Relaxed structures: P4/nmm TaMoN(001) on Fm-3m TiC(100)

5 cells of TaMoN(001) on 5 of TiC(100), with [1-20] along [01-3]; the film is strained by −0.4% and −0.4% in the plane and +0.4% along its normal. The learned potential PET-MAD placed the film on the substrate, for up to three pairs of terminations. DFT then relaxed up to 6 Å on each side of the interface, with the rest of the substrate held and the rest of the film rigid, and the same atoms of each slab alone.

The interface (30 C, 20 Mo, 20 N, 20 Ta and 30 Ti atoms), relaxed in r2SCAN+rVV10:
120
Lattice="3.0589 6.1178 0 -6.1178 3.0589 0 0 0 40.32" pbc="T T F"
C -0.001 0 6.704
C -3.06 3.059 6.704
C -0.001 3.059 6.704
C -3.06 6.118 6.704
C -0.001 6.118 6.704
Ti -1.531 1.53 6.805
Ti -4.59 4.589 6.805
Ti -1.531 4.589 6.805
Ti 1.528 4.589 6.805
Ti -1.531 7.648 6.805
Ti -0.001 0.002 8.894
C -1.531 1.529 8.877
Ti -3.06 3.061 8.894
Ti -0.001 3.061 8.894
C -4.59 4.588 8.877
C -1.531 4.588 8.877
C 1.528 4.588 8.877
Ti -3.06 6.12 8.894
Ti -0.001 6.12 8.894
C -1.531 7.647 8.877
Ti -1.531 1.532 11.038
C -3.059 3.058 11.03
C 0 3.058 11.03
Ti -4.589 4.591 11.038
Ti -1.531 4.591 11.038
Ti 1.528 4.591 11.038
C -3.059 6.117 11.03
C 0 6.117 11.03
C 3.059 6.117 11.03
Ti -1.53 7.65 11.038
C -1.533 1.537 13.213
Ti -3.056 3.063 13.179
Ti -0.004 3.056 13.179
C -4.589 4.589 13.211
C -1.528 4.582 13.212
C 1.536 4.592 13.213
Ti -3.063 6.122 13.179
Ti -0.001 6.119 13.185
C -1.537 7.646 13.213
Ti -3.056 9.174 13.179
Ti -1.546 1.516 15.326
Ti -4.589 4.589 15.316
Ti -1.514 4.602 15.326
Ti 1.515 4.605 15.326
Ti -1.517 7.631 15.326
C 0 0.007 15.372
C -3.066 3.06 15.372
C 0.006 3.058 15.372
C -3.061 6.112 15.372
C -0.001 6.118 15.375
Ti -0.02 3.032 17.404
Ti -3.039 3.087 17.405
Ti -3.087 6.138 17.405
Ti -3.032 9.157 17.405
Ti -0.001 6.118 17.539
C -1.586 1.563 17.566
C -1.474 4.555 17.564
C 1.562 4.645 17.566
C -1.564 7.591 17.565
C -4.589 4.588 17.678
N 0 6.115 19.921
N -0.591 1.838 20.037
N -4.899 2.465 20.037
N -2.467 4.275 20.037
Ta -4.588 4.586 20.014
N -4.277 6.707 20.036
Ta -2.684 2.093 20.192
Ta -0.374 4.019 20.193
Ta 2.096 5.74 20.191
Ta -2.095 6.49 20.191
Mo 0.001 6.116 22.104
Mo -0.603 1.839 22.151
Mo -4.899 2.452 22.151
Mo -2.454 4.275 22.151
Mo -4.276 6.72 22.151
Mo -2.752 2.137 23.636
Mo -0.305 3.977 23.636
Mo -4.587 4.587 23.639
Mo 2.14 5.81 23.636
Mo -2.138 6.421 23.636
Ta -0.613 1.831 25.488
Ta -2.448 4.278 25.488
Ta -0.001 6.114 25.488
Ta -4.283 6.726 25.488
Ta -1.836 8.561 25.488
N -2.754 2.137 25.826
N -0.307 3.972 25.826
N -4.59 4.584 25.826
N 2.14 5.808 25.826
N -2.143 6.42 25.826
N -0.613 1.831 27.753
N -2.449 4.278 27.753
N -0.001 6.113 27.753
N -4.284 6.725 27.753
N -1.837 8.56 27.753
Ta -2.754 2.136 28.091
Ta -0.307 3.972 28.091
Ta -4.589 4.584 28.091
Ta 2.14 5.807 28.091
Ta -2.142 6.419 28.091
Mo -0.619 1.826 29.93
Mo 1.828 3.661 29.93
Mo -2.454 4.273 29.93
Mo -0.007 6.108 29.93
Mo -1.843 8.556 29.93
Mo -2.759 2.132 31.421
Mo -0.312 3.967 31.421
Mo -4.594 4.579 31.421
Mo 2.136 5.802 31.421
Mo -2.147 6.414 31.421
Ta -0.615 1.827 33.258
Ta -2.45 4.274 33.258
Ta -0.003 6.109 33.258
Ta -4.285 6.721 33.258
Ta -1.838 8.557 33.258
N -2.757 2.132 33.623
N -0.309 3.967 33.623
N -4.592 4.579 33.623
N 2.138 5.802 33.623
N -2.145 6.414 33.623

The strained slab of P4/nmm TaMoN(001) alone (20 Mo, 20 N and 20 Ta atoms), relaxed in r2SCAN+rVV10:
60
Lattice="3.0589 6.1178 0 -6.1178 3.0589 0 0 0 26.88" pbc="T T F"
N -0.609 1.833 6.564
N -4.892 2.445 6.564
N -2.445 4.28 6.564
N 0.003 6.116 6.564
N -4.28 6.728 6.564
Ta -2.75 2.139 6.952
Ta -0.303 3.975 6.952
Ta -4.586 4.586 6.952
Ta 2.144 5.81 6.952
Ta -2.139 6.422 6.952
Mo -0.609 1.833 8.768
Mo -4.892 2.445 8.768
Mo -2.445 4.28 8.768
Mo 0.003 6.116 8.768
Mo -4.28 6.728 8.768
Mo -2.751 2.139 10.291
Mo -0.303 3.975 10.291
Mo -4.586 4.586 10.291
Mo 2.144 5.81 10.291
Mo -2.139 6.422 10.291
Ta -0.609 1.833 12.139
Ta -2.445 4.28 12.139
Ta 0.002 6.116 12.139
Ta -4.28 6.727 12.139
Ta -1.833 8.563 12.139
N -2.751 2.139 12.477
N -0.304 3.974 12.477
N -4.587 4.586 12.477
N 2.143 5.81 12.477
N -2.139 6.421 12.477
N -0.61 1.833 14.404
N -2.445 4.28 14.404
N 0.002 6.115 14.404
N -4.281 6.727 14.404
N -1.834 8.562 14.404
Ta -2.751 2.138 14.742
Ta -0.304 3.974 14.742
Ta -4.586 4.586 14.742
Ta 2.144 5.809 14.742
Ta -2.139 6.421 14.742
Mo -0.616 1.828 16.581
Mo 1.831 3.663 16.581
Mo -2.451 4.275 16.581
Mo -0.004 6.11 16.581
Mo -1.839 8.557 16.581
Mo -2.756 2.134 18.072
Mo -0.308 3.969 18.072
Mo -4.591 4.581 18.072
Mo 2.139 5.804 18.072
Mo -2.144 6.416 18.072
Ta -0.612 1.829 19.909
Ta -2.447 4.276 19.909
Ta 0 6.111 19.909
Ta -4.282 6.723 19.909
Ta -1.835 8.559 19.909
N -2.753 2.134 20.273
N -0.306 3.969 20.273
N -4.589 4.581 20.273
N 2.141 5.804 20.273
N -2.142 6.416 20.273
